Relaxed structures: Fm-3m LiF(100) on P4/nmm BiOBr(001)

2 cells of LiF(100) on 1 of BiOBr(001), with [010] along [100]; the film is strained by −1.0% and −1.0% in the plane and +0.9% along its normal. The learned potential PET-MAD placed the film on the substrate, for up to three pairs of terminations. DFT then relaxed up to 6 Å on each side of the interface, with the rest of the substrate held and the rest of the film rigid, and the same atoms of each slab alone.

The interface (6 Bi, 6 Br, 18 F, 18 Li and 6 O atoms), relaxed in r2SCAN+rVV10:
54
Lattice="3.9257 0 0 0 3.9257 0 0 0 56" pbc="T T F"
Br 1.959 0.004 7.535
Bi 3.92 1.962 9.128
O 3.923 0.003 10.369
O 1.96 1.964 10.369
Bi 1.96 0.003 11.615
Br 0 1.963 13.156
Br 1.963 0 15.709
Bi 0 1.963 17.257
O 0 0 18.505
O 1.963 1.963 18.505
Bi 1.963 0 19.754
Br 0 1.963 21.302
Br 1.963 0 23.855
Bi 0.001 1.963 25.406
O 0.002 0 26.645
O 1.964 1.964 26.645
Bi 1.963 0.001 27.889
Br 0.003 1.963 29.448
F 0.028 0.001 32.384
Li 0.028 1.964 32.436
F 1.99 1.964 32.384
Li 1.99 0 32.464
Li 0.027 0.002 34.406
F 1.991 0.001 34.412
F 0.028 1.964 34.409
Li 1.99 1.964 34.404
F 0.028 0.002 36.409
Li 1.991 0.002 36.417
Li 0.028 1.964 36.417
F 1.991 1.965 36.409
Li 0.028 0.003 38.415
F 1.991 0.003 38.415
F 0.028 1.965 38.415
Li 1.991 1.965 38.415
F 0.028 0.003 40.417
Li 1.991 0.003 40.417
Li 0.028 1.965 40.417
F 1.991 1.965 40.417
Li 0.028 0.003 42.418
F 1.991 0.003 42.418
F 0.028 1.965 42.418
Li 1.991 1.965 42.418
F 0.028 0.003 44.42
Li 1.991 0.003 44.42
Li 0.028 1.965 44.42
F 1.991 1.965 44.42
Li 0.032 0.003 46.433
F 1.993 0.002 46.424
F 0.03 1.965 46.424
Li 1.995 1.966 46.433
Li 1.994 0.001 48.38
Li 0.031 1.964 48.38
F 0.031 0.003 48.463
F 1.994 1.966 48.463

The strained slab of Fm-3m LiF(100) alone (18 F and 18 Li atoms), relaxed in r2SCAN+rVV10:
36
Lattice="3.9257 0 0 0 3.9257 0 0 0 30.24" pbc="T T F"
F 0.031 0.001 7.088
Li 1.995 0 7.147
Li 0.032 1.964 7.147
F 1.994 1.964 7.088
Li 0.03 0.001 9.103
F 1.994 0.002 9.114
F 0.031 1.964 9.114
Li 1.994 1.963 9.101
F 0.03 0.002 11.116
Li 1.993 0.001 11.116
Li 0.03 1.964 11.116
F 1.993 1.965 11.116
Li 0.029 0.002 13.12
F 1.992 0.002 13.12
F 0.029 1.965 13.12
Li 1.992 1.965 13.12
F 0.029 0.002 15.121
Li 1.992 0.002 15.121
Li 0.029 1.965 15.121
F 1.992 1.965 15.121
Li 0.029 0.002 17.123
F 1.992 0.002 17.123
F 0.029 1.965 17.123
Li 1.992 1.965 17.123
F 0.029 0.002 19.124
Li 1.992 0.002 19.124
Li 0.029 1.965 19.124
F 1.992 1.965 19.124
Li 0.034 0.003 21.138
F 1.994 0.002 21.128
F 0.031 1.965 21.128
Li 1.996 1.966 21.138
Li 1.995 0.001 23.085
Li 0.032 1.963 23.085
F 0.032 0.003 23.168
F 1.995 1.966 23.168
